Relaxed structures: Fd-3m ZnAl2S4(110) on Fd-3m Y2Ti2O7(110)

1 cell of ZnAl2S4(110) on 1 of Y2Ti2O7(110), with [1-10] along [1-10]; the film is strained by +1.0% and +1.0% in the plane and −0.4% along its normal. The learned potential PET-MAD placed the film on the substrate, for up to three pairs of terminations. DFT then relaxed up to 6 Å on each side of the interface, with the rest of the substrate held and the rest of the film rigid, and the same atoms of each slab alone.

The interface (24 Al, 84 O, 48 S, 24 Ti, 24 Y and 12 Zn atoms), relaxed in r2SCAN+rVV10:
216
Lattice="7.1271 0 0 0 10.0793 0 0 0 60.48" pbc="T T F"
O 2 2.576 7.838
O 5.124 2.575 7.835
Ti 3.562 3.559 8.191
Y 7.125 4.025 8.155
O 2.16 5.068 8.372
O 4.972 5.071 8.372
O 0.002 5.932 9.458
O 0 9.928 9.729
O 3.562 0.152 9.779
Y 1.793 1.359 9.812
Y 5.333 1.358 9.813
O 3.564 7.019 9.77
O 7.126 2.785 9.851
O 3.563 3.017 9.907
Ti 1.869 6.147 9.863
Ti 5.257 6.149 9.862
O 1.45 7.645 11.124
O 5.677 7.645 11.124
O 2 5.03 11.294
O 5.125 5.031 11.293
Y 3.565 8.757 11.312
Ti 0 8.946 11.293
Y 0.001 3.649 11.809
Ti 3.565 3.728 11.767
O 1.444 0.04 11.925
O 5.68 0.04 11.921
O 2.118 2.55 11.969
O 5.009 2.55 11.97
O 3.562 7.64 13.307
O 3.566 0.519 13.434
Ti 1.795 1.181 13.403
Ti 5.347 1.183 13.403
O 0 2.076 13.415
O 3.563 4.652 13.364
O 7.125 5.097 13.422
Y 5.402 6.449 13.369
Y 1.722 6.451 13.367
O 7.126 8.039 13.371
O 1.461 0 14.848
O 5.666 0 14.848
O 2.103 2.52 14.848
O 5.024 2.52 14.848
Y 0 3.78 15.169
Ti 3.564 3.78 15.169
Ti 0 8.819 15.169
Y 3.564 8.819 15.169
O 2.103 5.04 15.49
O 5.024 5.04 15.49
O 1.461 7.559 15.49
O 5.666 7.559 15.49
O 3.564 0 16.95
Y 1.782 1.26 16.95
Y 5.345 1.26 16.95
O 0 2.52 16.95
O 3.564 2.974 16.95
O 0 5.494 16.95
Ti 1.782 6.3 16.95
Ti 5.345 6.3 16.95
O 3.564 7.106 16.95
O 0 9.625 16.95
O 2.103 5.04 18.411
O 5.024 5.04 18.411
O 1.461 7.559 18.411
O 5.666 7.559 18.411
Y 0 3.78 18.732
Ti 3.564 3.78 18.732
Ti 0 8.819 18.732
Y 3.564 8.819 18.732
O 1.461 0 19.053
O 5.666 0 19.053
O 2.103 2.52 19.053
O 5.024 2.52 19.053
O 3.564 0.454 20.514
Ti 1.782 1.26 20.514
Ti 5.345 1.26 20.514
O 0 2.066 20.514
O 3.564 4.586 20.514
O 0 5.04 20.514
Y 1.782 6.3 20.514
Y 5.345 6.3 20.514
O 3.564 7.559 20.514
O 0 8.013 20.514
O 1.461 0 21.975
O 5.666 0 21.975
O 2.103 2.52 21.975
O 5.024 2.52 21.975
Y 0 3.78 22.296
Ti 3.564 3.78 22.296
Ti 0 8.819 22.296
Y 3.564 8.819 22.296
O 2.103 5.04 22.617
O 5.024 5.04 22.617
O 1.461 7.559 22.617
O 5.666 7.559 22.617
O 3.583 0.037 24.042
Y 5.317 1.363 24.043
O 7.125 5.544 24.044
Ti 1.768 6.237 24.048
Y 1.874 1.42 24.107
O 0.007 2.575 24.124
O 3.592 2.992 24.075
Ti 5.345 6.237 24.058
O 3.556 7.116 24.061
O 7.079 9.637 24.109
O 2.116 5.077 25.522
O 4.989 5.078 25.507
O 1.428 7.58 25.515
O 5.668 7.585 25.527
Y 3.542 8.686 25.689
Ti 7.121 8.761 25.758
O 1.606 0.022 26.069
Y 0.006 3.739 26.08
Ti 3.561 3.927 26.133
O 5.545 0.002 26.199
O 2.124 2.61 26.241
O 5.051 2.616 26.314
Ti 1.736 1.121 27.536
Ti 5.449 1.198 27.552
O 7.075 5.2 27.598
Y 1.752 6.36 27.599
O 7.083 8.071 27.617
O 0.045 1.984 27.663
O 3.566 4.896 27.704
Y 5.34 6.432 27.676
O 3.529 7.864 27.688
O 3.602 1.027 28.069
O 1.467 9.885 28.751
O 5.771 0.06 29.098
Ti 7.003 8.706 29.359
Y 3.625 9.229 29.383
O 1.321 7.042 29.646
O 5.508 7.675 29.716
Al 1.449 6.754 31.347
S 1.493 4.332 31.397
S 1.499 9.092 31.437
S 3.415 1.828 32.889
S 6.678 1.847 32.892
S 3.193 6.503 32.964
S 6.936 6.502 33.016
Zn 1.465 0.603 33.08
Al 3.034 4.061 33.148
Al 7.087 4.062 33.163
Zn 5.058 7.636 33.472
S 5.055 4.133 34.517
Al 5.056 1.725 34.567
Al 1.502 6.758 34.778
S 1.506 4.325 34.853
S 1.502 9.152 34.911
S 5.065 9.367 34.868
S 3.451 1.583 36.49
S 6.678 1.584 36.488
Zn 5.064 5.436 36.484
S 3.169 6.83 36.511
S 6.963 6.827 36.517
Al 3.276 9.264 36.524
Al 6.856 9.263 36.523
Zn 1.501 2.799 36.633
S 1.501 9.15 38.148
S 5.067 9.334 38.146
Al 5.068 1.684 38.277
Al 1.5 6.723 38.275
S 5.066 4.112 38.407
S 1.503 4.296 38.404
Zn 1.503 0.434 40.033
S 3.418 1.776 40.032
S 6.715 1.778 40.033
Al 3.284 4.204 40.032
Al 6.849 4.202 40.034
S 3.15 6.63 40.033
S 6.982 6.629 40.034
Zn 5.066 7.97 40.033
S 5.065 4.111 41.661
S 1.504 4.294 41.659
Al 5.064 1.683 41.788
Al 1.504 6.723 41.79
S 1.502 9.151 41.92
S 5.067 9.336 41.917
S 3.419 1.589 43.547
S 6.713 1.59 43.546
Zn 1.503 2.931 43.546
Zn 5.066 5.474 43.546
S 3.152 6.817 43.546
S 6.981 6.816 43.545
Al 3.285 9.242 43.547
Al 6.847 9.244 43.545
S 1.501 9.15 45.174
S 5.067 9.334 45.173
Al 5.068 1.684 45.303
Al 1.5 6.723 45.302
S 5.066 4.112 45.433
S 1.503 4.296 45.43
Zn 5.066 7.808 46.926
S 3.375 1.796 47.011
S 6.757 1.795 47.011
Zn 1.504 0.352 47.107
Al 3.303 4.257 47.055
Al 6.831 4.254 47.055
S 3.109 6.633 47.092
S 7.019 6.63 47.093
Al 5.066 1.715 48.67
S 5.065 4.094 48.715
S 1.504 4.372 48.69
S 5.066 9.359 48.702
Al 1.503 6.739 49.108
S 1.501 9.129 49.09
Zn 1.503 2.647 50.039
S 3.349 1.472 50.423
S 6.784 1.473 50.419
Al 3.542 9.068 50.41
Al 6.591 9.066 50.406
S 3.211 6.852 50.71
S 6.919 6.85 50.708
Zn 5.066 5.33 50.876
Al 5.067 1.847 51.886
S 5.068 9.565 52.202
S 5.068 3.851 52.664

The strained slab of Fd-3m ZnAl2S4(110) alone (24 Al, 48 S and 12 Zn atoms), relaxed in r2SCAN+rVV10:
84
Lattice="7.1271 0 0 0 10.0793 0 0 0 35.84" pbc="T T F"
S 1.507 8.903 7.053
S 1.509 4.524 7.5
Al 1.508 6.889 7.816
Zn 1.508 0.307 8.835
S 3.368 1.815 8.992
S 6.776 1.815 8.992
Al 3.035 4.036 9.285
Al 7.109 4.037 9.285
S 3.234 6.509 9.272
S 6.91 6.509 9.272
Zn 5.072 7.707 9.636
Al 5.072 1.702 10.606
S 5.072 4.09 10.615
S 1.509 4.319 10.989
Al 1.509 6.754 11.023
S 1.509 9.139 10.986
S 5.073 9.409 11.017
S 3.465 1.595 12.613
S 6.682 1.596 12.612
Zn 5.072 5.406 12.602
Al 3.271 9.295 12.649
Al 6.875 9.296 12.648
S 3.195 6.835 12.687
S 6.95 6.836 12.686
Zn 1.51 2.781 12.77
S 1.509 9.155 14.277
S 5.075 9.339 14.275
Al 5.075 1.688 14.406
Al 1.508 6.728 14.405
S 5.073 4.116 14.536
S 1.51 4.301 14.533
Zn 1.51 0.439 16.162
S 3.425 1.781 16.161
S 6.723 1.783 16.162
Al 3.291 4.209 16.161
Al 6.856 4.207 16.163
S 3.157 6.635 16.162
S 6.99 6.634 16.163
Zn 5.074 7.975 16.163
S 5.072 4.116 17.791
S 1.511 4.299 17.788
Al 5.071 1.688 17.918
Al 1.512 6.728 17.919
S 1.509 9.156 18.049
S 5.074 9.341 18.046
S 3.426 1.594 19.677
S 6.721 1.595 19.675
Zn 1.51 2.936 19.676
Zn 5.074 5.479 19.675
S 3.159 6.822 19.675
S 6.989 6.821 19.674
Al 3.293 9.247 19.676
Al 6.855 9.249 19.674
S 1.509 9.155 21.304
S 5.075 9.339 21.302
Al 5.075 1.688 21.433
Al 1.508 6.728 21.431
S 5.073 4.116 21.562
S 1.51 4.301 21.559
S 3.382 1.801 23.14
S 6.764 1.8 23.14
Zn 5.073 7.812 23.055
Zn 1.512 0.357 23.236
Al 3.31 4.262 23.184
Al 6.839 4.259 23.185
S 3.117 6.638 23.222
S 7.026 6.635 23.222
Al 5.074 1.72 24.799
S 5.073 4.099 24.844
S 1.511 4.377 24.82
S 5.073 9.364 24.831
Al 1.511 6.744 25.237
S 1.508 9.133 25.219
Zn 1.51 2.652 26.168
S 6.791 1.478 26.549
Al 3.549 9.073 26.539
Al 6.598 9.071 26.535
S 3.356 1.477 26.552
S 3.218 6.857 26.839
S 6.926 6.855 26.837
Zn 5.073 5.335 27.005
Al 5.075 1.852 28.015
S 5.075 9.57 28.331
S 5.075 3.856 28.793
